Relaxed structures: I-42d ZnSnP2(100) on I41/amd TiO2(112)

1 cell of ZnSnP2(100) on 2 of TiO2(112), with [010] along [1-10]; the film is strained by −3.2% and −4.9% in the plane and +4.1% along its normal. The learned potential PET-MAD placed the film on the substrate, for up to three pairs of terminations. DFT then relaxed up to 6 Å on each side of the interface, with the rest of the substrate held and the rest of the film rigid, and the same atoms of each slab alone.

The interface (64 O, 32 P, 16 Sn, 32 Ti and 16 Zn atoms), relaxed in r2SCAN+rVV10:
160
Lattice="5.3533 0 0 0 10.9188 0 0 0 56" pbc="T T F"
O 5.276 2.22 6.722
O 4.09 4.95 6.724
O 5.276 7.679 6.722
O 4.09 10.409 6.724
Ti 4.228 1.005 7.71
Ti 5.136 3.733 7.709
Ti 4.228 6.464 7.71
Ti 5.136 9.193 7.709
O 0.067 0.151 8.703
O 3.947 2.88 8.704
O 0.067 5.61 8.703
O 3.947 8.339 8.704
O 2.679 0.786 8.965
O 1.334 3.515 8.966
O 2.679 6.245 8.965
O 1.334 8.975 8.966
Ti 2.595 2.453 9.992
Ti 1.419 5.182 9.988
Ti 2.595 7.912 9.992
Ti 1.419 10.641 9.988
O 1.326 1.464 10.957
O 2.688 4.193 10.959
O 1.326 6.923 10.957
O 2.688 9.653 10.959
O 3.99 2.121 11.342
O 0.023 4.851 11.341
O 3.99 7.58 11.342
O 0.023 10.311 11.341
Ti 0 1.102 12.303
Ti 4.015 3.832 12.303
Ti 0 6.561 12.303
Ti 4.015 9.291 12.303
O 4.015 0.102 13.276
O 0 2.831 13.276
O 4.015 5.561 13.276
O 0 8.291 13.276
O 1.338 0.79 13.663
O 2.677 3.52 13.663
O 1.338 6.249 13.663
O 2.677 8.979 13.663
Ti 1.338 2.519 14.636
Ti 2.677 5.249 14.636
Ti 1.338 7.979 14.636
Ti 2.677 10.709 14.636
O 2.677 1.519 15.609
O 1.338 4.249 15.609
O 2.677 6.978 15.609
O 1.338 9.708 15.609
O 0 2.208 15.996
O 4.015 4.937 15.996
O 0 7.667 15.996
O 4.015 10.397 15.996
Ti 4.015 1.207 16.969
Ti 0 3.937 16.969
Ti 4.015 6.667 16.969
Ti 0 9.396 16.969
O 0 0.207 17.942
O 4.015 2.937 17.942
O 0 5.666 17.942
O 4.015 8.396 17.942
O 2.677 0.895 18.329
O 1.338 3.625 18.329
O 2.677 6.355 18.329
O 1.338 9.084 18.329
Ti 2.677 2.625 19.302
Ti 1.338 5.354 19.302
Ti 2.677 8.084 19.302
Ti 1.338 10.814 19.302
O 2.713 9.828 20.221
O 1.32 1.621 20.27
O 2.712 4.333 20.27
O 1.303 7.079 20.261
O 4.017 2.25 20.679
O 0.037 4.981 20.651
O 3.986 7.753 20.666
O 5.343 10.486 20.686
Ti 5.312 1.258 21.639
Ti 4.103 4.001 21.591
Ti 5.331 6.769 21.637
Ti 4.016 9.466 21.657
O 4.024 5.672 22.578
O 5.352 2.967 22.701
O 5.246 8.412 22.684
O 4.119 0.22 22.801
O 2.52 9.24 22.768
O 1.399 0.952 22.876
O 2.76 3.587 22.94
O 1.277 6.353 22.916
Ti 2.496 0.015 23.898
Ti 1.501 2.814 23.922
Ti 2.624 5.509 23.871
Ti 1.465 8.217 23.937
O 2.837 7.234 24.585
O 1.447 4.343 24.878
O 1.544 9.758 24.973
O 2.374 1.509 25.117
P 4.088 5.334 26.003
P 0.115 7.072 25.989
Zn 1.754 1.376 27.034
Sn 5.131 3.293 27.227
Sn 2.063 6.17 27.372
Zn 4.915 8.697 27.529
P 0.713 10.506 28.359
P 3.214 2.342 28.601
P 3.354 7.705 28.83
P 0.709 4.853 28.964
Sn 4.621 0.867 30.03
Zn 4.684 6.296 30.15
Zn 2.07 3.545 30.247
Sn 1.915 9.158 30.165
P 3.363 4.965 31.524
P 0.769 2.167 31.589
P 0.494 7.707 31.609
P 3.356 10.437 31.713
Zn 2.019 0.875 33.068
Sn 4.696 3.602 33.07
Sn 2.019 6.353 33.07
Zn 4.697 9.084 33.069
P 0.682 10.439 34.422
P 3.215 2.247 34.534
P 3.499 7.71 34.532
P 0.679 4.978 34.644
Sn 4.696 0.894 36.001
Zn 2.02 3.624 35.999
Zn 4.695 6.335 35.998
Sn 2.019 9.062 36
P 3.358 4.98 37.353
P 0.822 2.251 37.463
P 0.539 7.707 37.464
P 3.356 10.437 37.575
Zn 2.019 0.875 38.929
Sn 4.696 3.602 38.931
Sn 2.019 6.353 38.932
Zn 4.697 9.084 38.93
P 0.682 10.439 40.284
P 3.215 2.247 40.395
P 3.499 7.71 40.394
P 0.679 4.978 40.505
Sn 4.696 0.894 41.862
Zn 2.02 3.624 41.861
Zn 4.695 6.335 41.86
Sn 2.019 9.062 41.862
P 3.358 4.98 43.215
P 0.822 2.251 43.325
P 0.539 7.707 43.326
P 3.356 10.437 43.436
Zn 4.672 9.09 44.749
Zn 2.011 0.867 44.804
Sn 4.725 3.64 44.788
Sn 2.065 6.356 44.825
P 0.625 10.412 46.064
P 3.307 2.237 46.206
P 3.389 7.871 46.288
P 0.727 4.954 46.481
Zn 5.183 6.926 47.328
Zn 1.718 3.108 47.598
Sn 4.595 0.731 47.741
Sn 1.599 8.917 47.815
P 1.13 1.592 49.246
P 2.632 10.873 49.27

The strained slab of I-42d ZnSnP2(100) alone (32 P, 16 Sn and 16 Zn atoms), relaxed in r2SCAN+rVV10:
64
Lattice="5.3533 0 0 0 10.9188 0 0 0 38.4" pbc="T T F"
P 4.084 5.369 7.412
P 0.231 7.019 7.428
Sn 5.111 3.43 8.87
Sn 2.123 6.159 8.946
Zn 5.027 8.527 9.097
Zn 1.527 1.452 9.325
P 0.647 10.389 10.149
P 3.315 2.396 10.368
P 3.411 7.674 10.456
P 0.756 4.91 10.62
Sn 4.632 0.852 11.803
Zn 4.716 6.303 11.839
Sn 1.988 9.089 11.869
Zn 2.073 3.597 11.955
P 3.397 4.976 13.246
P 0.808 2.176 13.307
P 0.523 7.695 13.326
P 3.363 10.417 13.441
Zn 2.026 0.855 14.795
Sn 4.703 3.582 14.797
Sn 2.027 6.333 14.798
Zn 4.704 9.063 14.796
P 0.689 10.419 16.15
P 3.223 2.227 16.261
P 3.507 7.69 16.26
P 0.687 4.958 16.372
Sn 4.704 0.873 17.728
Zn 2.028 3.604 17.727
Zn 4.703 6.314 17.726
Sn 2.026 9.041 17.728
P 3.366 4.959 19.081
P 0.83 2.23 19.191
P 0.546 7.686 19.192
P 3.363 10.417 19.302
Zn 2.026 0.855 20.656
Sn 4.703 3.582 20.658
Sn 2.027 6.333 20.659
Zn 4.704 9.063 20.657
P 0.689 10.419 22.011
P 3.223 2.227 22.122
P 3.507 7.69 22.121
P 0.687 4.958 22.233
Sn 4.704 0.873 23.59
Zn 2.028 3.604 23.588
Zn 4.703 6.314 23.587
Sn 2.026 9.041 23.589
P 3.366 4.959 24.942
P 0.83 2.23 25.052
P 0.546 7.686 25.053
P 3.363 10.417 25.164
Zn 2.018 0.847 26.531
Sn 4.732 3.619 26.516
Zn 4.679 9.069 26.477
Sn 2.073 6.336 26.552
P 0.633 10.392 27.791
P 3.314 2.217 27.933
P 3.396 7.851 28.015
P 0.734 4.934 28.208
Zn 5.191 6.906 29.055
Zn 1.725 3.088 29.325
Sn 4.603 0.711 29.468
Sn 1.607 8.896 29.542
P 1.138 1.572 30.973
P 2.639 10.853 30.997
